Relaxed surfaces of La2Rh2Cd (P4/mbm)

Miller indices refer to the conventional cell with roughly a = 7.5 Å, c = 3.8 Å. A slab's termination, or an adsorbate's site, needn't be the most stable one. Unless it was free, the lattice is the bulk crystal's, which may come from another functional.

A (001) slab (6 Cd, 12 La and 12 Rh atoms), relaxed in LDA:
30
Lattice="7.5081 0 0 0 7.5081 0 0 0 27.1896" pbc="T T F"
La 0.473 4.516 8.087
La 4.236 0.797 8.638
Rh 5.999 2.544 9.092
Cd 7.492 0.183 9.429
Cd 3.637 4.035 9.453
Rh 1.271 2.632 9.601
Rh 6.094 5.32 9.6
Rh 2.652 6.715 9.708
La 0.977 5.037 11.549
La 2.186 1.286 11.726
La 6.059 2.602 11.715
La 4.764 6.235 11.735
Rh 4.532 1.043 13.459
Rh 2.463 6.468 13.506
Cd 3.479 3.761 13.575
Cd 7.233 7.496 13.587
Rh 0.778 2.707 13.703
Rh 6.218 4.79 13.657
La 2.305 1.148 15.448
La 5.94 2.463 15.436
La 1.01 5.022 15.427
La 4.731 6.221 15.614
Rh 6.406 4.542 17.454
Rh 5.025 1.118 17.561
Rh 2.34 5.938 17.562
Cd 3.738 3.567 17.733
Cd 7.391 7.223 17.709
Rh 2.245 1.206 18.071
La 0.482 2.952 18.524
La 4.227 6.742 19.076

A (001) slab (6 Cd, 12 La and 12 Rh atoms), relaxed in LDA with the first 10 atoms held:
30
Lattice="7.5081 0 0 0 7.5081 0 0 0 25.2647" pbc="T T F"
Cd 0 0 11.67
Rh 4.782 1.028 11.67
Rh 1.028 2.726 11.67
Cd 3.754 3.754 11.67
Rh 6.48 4.782 11.67
Rh 2.726 6.48 11.67
La 2.498 1.256 13.595
La 6.252 2.498 13.595
La 1.256 5.011 13.595
La 5.011 6.252 13.595
Cd 0 0 7.725
Cd 3.754 3.754 7.725
Rh 4.752 0.998 8.094
Rh 0.998 2.756 8.094
Rh 6.51 4.752 8.094
Rh 2.756 6.51 8.094
La 2.488 1.266 9.688
La 6.242 2.488 9.688
La 1.266 5.02 9.688
La 5.02 6.242 9.688
Cd 0 0 15.526
Cd 3.754 3.754 15.526
Rh 4.769 1.015 15.804
Rh 1.015 2.739 15.804
Rh 6.493 4.769 15.804
Rh 2.739 6.493 15.804
La 2.471 1.283 17.39
La 6.225 2.471 17.39
La 1.283 5.037 17.39
La 5.037 6.225 17.39

A (100) slab (4 Cd, 8 La and 8 Rh atoms), relaxed in LDA with the first 7 atoms held:
20
Lattice="3.8499 0 0 0 7.5081 0 0 0 29.6277" pbc="T T F"
Rh 1.925 4.782 12.602
La 0 2.498 12.831
La 0 6.252 14.072
Rh 1.925 1.028 14.3
Cd 1.925 3.754 15.328
Rh 1.925 6.48 16.356
La 0 1.256 16.585
Cd 1.925 4.189 7.981
La 0 1.132 8.905
Rh 1.925 6.699 9.098
Rh 1.925 2.597 10.328
La 0 5.013 10.406
Cd 1.925 0.056 11.633
La 0 4.88 17.805
Rh 1.925 2.66 18.403
Cd 1.925 7.438 18.908
Rh 1.925 4.957 20.168
La 0 2.618 20.637
Rh 1.925 0.762 21.365
La 0 6.367 21.614

A (201) slab (8 Cd, 16 La and 16 Rh atoms), relaxed in LDA with the first 20 atoms held:
40
Lattice="7.5081 0 0 0 10.7544 0 0 0 25.1758" pbc="T T F"
Rh 6.48 2.232 10.508
Rh 4.782 7.609 10.508
La 5.011 4.636 10.8
La 6.252 10.013 10.8
Cd 3.754 1.514 11.244
Cd 0 6.891 11.244
La 1.256 3.769 11.688
La 2.498 9.146 11.688
Rh 1.028 0.796 11.98
Rh 2.726 6.173 11.98
Rh 6.48 4.988 13.195
Rh 4.782 10.365 13.195
La 6.252 2.015 13.488
La 5.011 7.392 13.488
Cd 3.754 4.27 13.932
Cd 0 9.647 13.932
La 2.498 1.148 14.376
La 1.256 6.525 14.376
Rh 1.028 3.552 14.668
Rh 2.726 8.929 14.668
La 4.874 2.129 8.14
La 6.389 7.506 8.14
Rh 4.882 5.114 8.252
Rh 6.38 10.492 8.252
Cd 0.013 4.248 8.676
Cd 3.741 9.625 8.676
La 1.128 1.079 8.902
La 2.626 6.456 8.902
Rh 2.728 3.261 9.216
Rh 1.026 8.638 9.216
Rh 4.78 2.523 15.96
Rh 6.482 7.9 15.96
La 6.38 4.705 16.274
La 4.882 10.082 16.274
Cd 7.495 1.536 16.5
Cd 3.767 6.913 16.5
Rh 2.626 0.67 16.924
Rh 1.128 6.047 16.924
La 2.635 3.655 17.036
La 1.119 9.032 17.036

A (211) slab (20 Cd, 40 La and 40 Rh atoms), relaxed in LDA:
100
Lattice="10.7544 0 0 -5.2417 15.9493 0 0 0 28.2925" pbc="T T F"
Cd 1.281 0.384 8.097
La 1.248 7.475 8.732
La 3.746 15.395 8.759
La 1.911 3.51 9.049
La 4.688 11.522 9.048
La -1.573 14.159 9.048
La 6.461 6.222 9.069
Rh -1.489 7.667 9.094
Rh 1.088 15.648 9.095
Rh 5.008 3.974 9.157
Cd -1.147 4.923 9.157
Rh -3.051 11.875 9.182
Cd 1.557 12.9 9.197
Rh -0.43 2.234 9.341
La 7.246 2.439 9.447
La -0.748 10.383 9.441
Rh 5.885 13.974 9.399
Rh 3.171 5.95 9.582
Rh 2.302 10.288 9.55
Cd 4.161 1.353 10.202
Cd 7.025 9.358 10.301
Rh 7.509 4.574 11.111
La 3.792 8.269 11.127
Rh -0.515 12.534 11.102
La 0.983 0.278 11.21
Rh 8.781 0.718 11.312
Rh 0.756 8.665 11.311
La -1.587 7.125 11.629
Cd 4.226 13.745 11.635
La 1.132 15.131 11.648
Rh 2.238 2.903 11.737
La 4.606 4.444 11.739
Cd 1.472 5.78 11.679
Rh 6.215 7.074 11.725
Rh 4.986 10.822 11.706
La -3.431 12.456 11.713
Rh -1.814 15.011 11.785
La -0.758 3.28 12.041
La 1.984 11.26 12.073
Cd 6.921 2.293 12.879
Cd -1.107 10.261 12.866
La 3.76 1.221 13.707
La 6.514 9.199 13.709
Rh -0.336 5.478 13.84
Rh 3.594 9.457 13.844
Rh 2.411 13.465 13.84
Rh 0.835 1.554 13.871
La 7.41 5.364 14.144
Cd 4.27 6.705 14.146
La 1.13 8.046 14.148
La -0.601 13.338 14.14
Cd -3.728 14.68 14.146
La 9.142 0.072 14.152
Rh 4.946 3.953 14.449
Rh -3.049 11.855 14.422
Rh -1.878 7.932 14.452
Rh 0.887 15.894 14.453
La 2.026 4.211 14.584
La 4.78 12.189 14.585
Cd 9.647 3.149 15.427
Cd 1.619 11.117 15.414
La 6.556 2.149 16.219
La -1.456 10.13 16.252
Rh 5.112 14.348 16.507
La 1.217 0.954 16.579
Rh 3.554 2.588 16.586
Rh 2.325 6.336 16.567
Cd 7.068 7.63 16.614
La 3.935 8.966 16.554
Rh 6.302 10.507 16.556
La 2.167 14.228 16.645
La -0.627 6.285 16.663
Cd -0.927 15.614 16.657
Rh 7.784 4.745 16.981
Rh -0.241 12.692 16.98
La -3.198 13.132 17.082
Rh 9.055 0.876 17.191
La 4.748 5.141 17.166
Rh 1.032 8.836 17.181
Cd 1.515 4.052 17.991
Cd 4.379 12.056 18.091
Rh 6.238 3.122 18.742
Rh 5.37 7.459 18.711
La 1.294 10.97 18.846
La 9.288 3.027 18.852
Rh -2.587 15.385 18.893
Rh -1.784 11.176 18.952
Cd 6.983 0.51 19.096
Rh 0.837 1.535 19.11
Cd -1.067 8.487 19.135
Rh 3.533 9.436 19.135
La 3.853 1.888 19.244
Rh -0.725 5.742 19.199
La 2.079 7.188 19.223
La 6.629 9.9 19.243
Rh 2.211 13.711 19.197
La 4.872 15.2 19.244
La -0.448 13.964 19.533
La 7.292 5.935 19.56
Cd -3.495 13.026 20.196

A (210) slab (16 Cd, 32 La and 32 Rh atoms), relaxed in LDA:
80
Lattice="3.8499 0 0 0 33.577 0 0 0 29.0708" pbc="T T F"
Cd 1.925 31.621 7.807
La 0 26.986 8.267
La 0 10.045 8.407
Rh 1.925 12.122 8.512
Rh 1.925 28.995 8.463
Rh 1.925 25.27 9.056
Rh 1.925 8.342 9.174
La 0 0.596 9.494
La 0 17.461 9.457
Cd 1.925 20.32 9.546
La 0 23.275 9.508
La 0 13.582 9.645
Cd 1.925 3.472 9.686
La 0 6.377 9.663
La 0 30.187 10.04
Rh 1.925 15.51 10.519
Rh 1.925 32.269 10.5
Rh 1.925 10.709 10.709
Rh 1.925 27.576 10.692
Rh 1.925 18.195 11.365
Rh 1.925 22.377 11.37
Rh 1.925 1.363 11.463
Rh 1.925 5.512 11.519
Cd 1.925 25.073 11.652
Cd 1.925 8.22 11.773
La 0 20.232 12.24
La 0 3.369 12.406
Cd 1.925 13.4 12.428
La 0 10.722 12.576
La 0 27.55 12.638
La 0 16.187 12.714
Cd 1.925 30.311 12.728
La 0 33.05 12.847
La 0 23.483 13.709
La 0 6.682 13.894
Rh 1.925 21.312 14.135
Rh 1.925 4.497 14.239
Rh 1.925 25.516 14.345
Cd 1.925 18.468 14.418
Rh 1.925 8.691 14.458
Rh 1.925 11.455 14.613
Cd 1.925 1.679 14.652
Rh 1.925 28.207 14.726
Rh 1.925 15.649 14.831
Rh 1.925 32.411 14.936
La 0 13.464 15.177
La 0 30.24 15.362
La 0 20.674 16.224
Cd 1.925 23.412 16.343
La 0 3.959 16.357
La 0 26.173 16.433
La 0 9.425 16.495
Cd 1.925 6.747 16.643
La 0 16.777 16.665
La 0 33.492 16.831
Cd 1.925 11.926 17.298
Cd 1.925 28.651 17.418
Rh 1.925 14.634 17.552
Rh 1.925 18.784 17.608
Rh 1.925 1.951 17.705
Rh 1.925 31.347 17.701
Rh 1.925 9.437 18.362
Rh 1.925 26.147 18.379
Rh 1.925 4.636 18.552
Rh 1.925 21.454 18.571
La 0 23.536 19.031
La 0 6.564 19.426
La 0 13.77 19.408
Cd 1.925 16.674 19.385
Cd 1.925 33.403 19.525
La 0 2.686 19.614
La 0 19.55 19.577
La 0 30.448 19.563
Rh 1.925 11.805 19.897
Rh 1.925 28.453 20.015
Rh 1.925 8.024 20.559
Rh 1.925 24.728 20.608
La 0 10.102 20.664
La 0 26.737 20.804
Cd 1.925 22.102 21.263

A (301) slab (20 Cd, 40 La and 40 Rh atoms), relaxed in LDA with the first 34 atoms held:
100
Lattice="13.7755 0 0 0 15.0161 0 0 0 26.1315" pbc="T T F"
Rh 6.584 1.028 11.154
Rh 6.584 8.536 11.154
Rh 10.737 4.782 11.83
Rh 10.737 12.29 11.83
La 3.725 1.256 12.021
Cd 6.023 3.754 12.017
La 8.322 6.252 12.012
La 3.725 8.765 12.021
Cd 6.023 11.262 12.017
La 8.322 13.76 12.012
Rh 1.31 2.726 12.204
Rh 1.31 10.234 12.204
Rh 5.463 6.48 12.879
Rh 5.463 13.988 12.879
Cd 0.75 0 13.066
La 12.226 2.498 13.07
La 3.048 5.011 13.061
Cd 0.75 7.508 13.066
La 12.226 10.006 13.07
La 3.048 12.519 13.061
Rh 9.812 1.028 13.253
Rh 9.812 8.536 13.253
Rh 0.189 4.782 13.928
Rh 0.189 12.29 13.928
La 6.953 1.256 14.119
Cd 9.251 3.754 14.115
La 11.55 6.252 14.111
La 6.953 8.765 14.119
Cd 9.251 11.262 14.115
La 11.55 13.76 14.111
Rh 4.538 2.726 14.302
Rh 4.538 10.234 14.302
Rh 8.691 6.48 14.977
Rh 8.691 13.988 14.977
La 11.117 8.781 7.9
La 11.157 1.21 7.98
Cd 13.503 11.733 8.043
Rh 8.908 2.676 8.438
Rh 8.811 10.162 8.482
Rh 12.324 6.728 8.732
La 10.435 4.896 8.846
Rh 12.429 14.157 8.752
La 6.004 2.625 8.861
La 5.939 10.121 8.864
La 10.357 12.417 8.87
Cd 8.181 0.005 9.009
Cd 8.171 7.492 8.991
Rh 3.755 1.205 9.386
Rh 3.712 8.747 9.402
Rh 7.354 4.799 9.71
Rh 7.27 12.305 9.729
La 0.738 1.007 9.776
La 5.147 6.369 9.815
La 0.711 8.583 9.795
La 5.114 13.894 9.761
Rh 12.125 10.199 9.943
Cd 2.734 11.312 9.916
Cd 2.905 3.779 10.013
Rh 12.02 2.614 10.136
La 13.638 4.938 10.843
Rh 2.251 6.489 10.806
Rh 2.267 13.995 10.773
Cd 11.285 15.002 11.05
La 9.047 2.483 11.068
Cd 11.314 7.526 11.057
La 9.038 10.001 11.077
La 13.606 12.519 11.079
Cd 3.99 0.014 15.082
La 1.669 2.497 15.053
La 6.236 5.015 15.054
Cd 3.96 7.49 15.074
La 6.228 12.533 15.063
Rh 13.024 8.527 15.325
La 1.637 10.079 15.289
Rh 13.008 1.021 15.358
Rh 3.255 12.402 15.995
Cd 12.369 11.237 16.119
Cd 12.541 3.704 16.215
Rh 3.15 4.817 16.189
La 0.789 6.433 16.337
La 10.128 8.647 16.316
La 10.161 1.122 16.371
Rh 8.005 2.711 16.403
Rh 7.921 10.217 16.421
La 0.762 14.009 16.355
Rh 11.562 6.269 16.73
Rh 11.52 13.811 16.746
Cd 7.104 7.524 17.141
Cd 7.094 15.011 17.122
La 4.918 2.599 17.261
La 9.335 4.895 17.268
La 4.84 10.12 17.286
La 9.27 12.391 17.27
Rh 2.845 0.859 17.379
Rh 2.951 8.288 17.399
Rh 6.463 4.854 17.65
Rh 6.367 12.34 17.693
Cd 1.772 3.283 18.089
La 4.158 6.235 18.231
La 4.118 13.806 18.151

A (310) slab (10 Cd, 20 La and 20 Rh atoms), relaxed in LDA with the first 14 atoms held:
50
Lattice="3.8499 0 0 0 23.7425 0 0 0 26.2104" pbc="T T F"
La 0 12.264 11.133
Rh 1.925 4.635 11.268
Rh 1.925 7.236 12.569
La 0 19.396 12.713
La 0 23.35 12.703
Rh 1.925 11.335 12.992
Cd 1.925 2.374 13.105
Cd 1.925 14.246 13.105
Rh 1.925 17.156 13.219
La 0 5.141 13.507
La 0 9.095 13.498
Rh 1.925 21.255 13.642
Rh 1.925 0.114 14.943
La 0 16.227 15.077
La 0 9.629 7.981
La 0 13.633 7.98
Cd 1.925 4.821 8.328
La 0 23.606 8.285
Cd 1.925 16.6 8.425
Rh 1.925 21.693 8.39
Rh 1.925 7.76 8.587
La 0 19.615 8.619
Rh 1.925 2.002 8.69
Rh 1.925 11.635 8.729
Rh 1.925 14.277 9.928
La 0 6.727 10.329
La 0 2.75 10.401
Rh 1.925 18.539 10.405
Rh 1.925 0.139 10.646
Cd 1.925 9.505 10.757
Cd 1.925 21.252 10.918
La 0 16.243 11.107
La 0 12.248 15.104
Cd 1.925 7.239 15.292
Cd 1.925 18.986 15.453
Rh 1.925 4.61 15.564
La 0 1.999 15.81
Rh 1.925 9.952 15.806
La 0 21.764 15.881
Rh 1.925 14.214 16.282
Rh 1.925 2.747 17.521
Rh 1.925 16.856 17.481
La 0 8.876 17.592
Rh 1.925 20.731 17.624
Rh 1.925 6.798 17.82
Cd 1.925 11.891 17.785
La 0 4.885 17.925
Cd 1.925 23.67 17.882
La 0 14.858 18.231
La 0 18.862 18.229

A (221) slab (10 Cd, 20 La and 20 Rh atoms), relaxed in LDA with the first 19 atoms held:
50
Lattice="10.618 0 0 5.309 9.3526 0 0 0 25.949" pbc="T T F"
Rh 6.509 0.234 11.203
Rh 9.418 0.234 11.203
Cd 5.309 4.91 11.203
Cd 10.618 4.91 11.203
La 13.272 6.993 11.573
Rh 2.654 4.229 12.191
La 4.431 1.819 12.295
La 11.496 1.819 12.295
Rh 7.963 8.761 12.4
La 7.963 5.997 13.018
Rh 6.509 3.403 13.388
Rh 9.418 3.403 13.388
Cd 5.309 8.08 13.388
Cd 10.618 8.08 13.388
La 7.963 0.81 13.758
Rh 13.272 7.398 14.376
La 4.431 4.988 14.481
La 11.496 4.988 14.481
Rh 2.654 2.578 14.585
La 6.129 5.014 7.96
La 9.798 5.014 7.96
Rh 7.963 6.809 7.974
Rh 7.963 2.568 8.28
La 13.272 9.177 8.687
Cd 5.326 1.897 9.116
Cd 10.601 1.897 9.116
Rh 4.055 6.361 9.163
Rh 11.872 6.361 9.163
La 2.654 3.901 9.389
La 6.197 8.083 10.026
La 9.73 8.083 10.026
Rh 2.654 1.245 10.071
Rh 7.963 5.588 10.375
La 7.963 2.859 10.826
La 7.963 9.16 15.004
Cd 5.342 1.931 15.618
Cd 10.585 1.931 15.618
Rh 6.543 6.59 15.764
Rh 9.384 6.59 15.764
La 7.963 3.921 15.975
Rh 7.963 1.061 16.354
Rh 13.272 5.568 16.671
La 11.525 8.167 16.655
La 15.02 8.167 16.655
Rh 1.273 0.19 17.318
Rh 4.036 0.19 17.318
La 2.654 2.822 17.397
Cd 5.177 5.027 17.585
Cd 10.75 5.027 17.585
La 7.963 7.331 18.078

A (111) slab (8 Cd, 16 La and 16 Rh atoms), relaxed in LDA with the first 16 atoms held:
40
Lattice="8.4376 0 0 1.7566 8.2527 0 0 0 27.768" pbc="T T F"
La 5.563 7.919 11.967
Rh 3.377 6.149 12.306
Cd 0.706 0.571 13.01
La 2.702 3.316 13.01
Cd 5.803 4.698 13.01
La 8.903 6.079 13.01
Rh 8.228 3.246 13.715
La 6.042 1.476 14.053
Rh 3.131 0.991 14.569
Rh 6.718 6.982 14.569
La 3.806 6.497 15.084
Rh 1.621 4.727 15.422
La 0.945 1.894 16.127
Cd 4.046 3.275 16.127
La 7.147 4.657 16.127
Cd 9.143 7.402 16.127
La 9.049 3.911 7.804
La 5.494 1.032 8.847
Rh 8.362 1.571 8.788
Rh 6.618 3.726 8.788
Rh 5.175 7.604 9.415
Cd 2.433 1.955 9.882
La 4.399 4.756 9.904
Cd 7.516 6.099 9.882
La 2.227 7.439 9.904
Rh 1.544 4.666 10.248
La 7.819 2.915 11.1
Rh 6.738 0.145 11.293
Rh 4.885 2.434 11.293
Rh 6.524 1.866 16.89
La 4.278 0.048 17.095
Rh 4.833 5.472 17.803
Rh 3.018 7.714 17.803
La 2.042 5.068 18.228
Rh 8.452 3.427 18.523
La 7.734 0.53 19.142
Cd 2.408 1.751 19.12
La 5.469 3.328 19.142
Cd 7.311 6.117 19.12
Rh 5.093 0.708 19.497
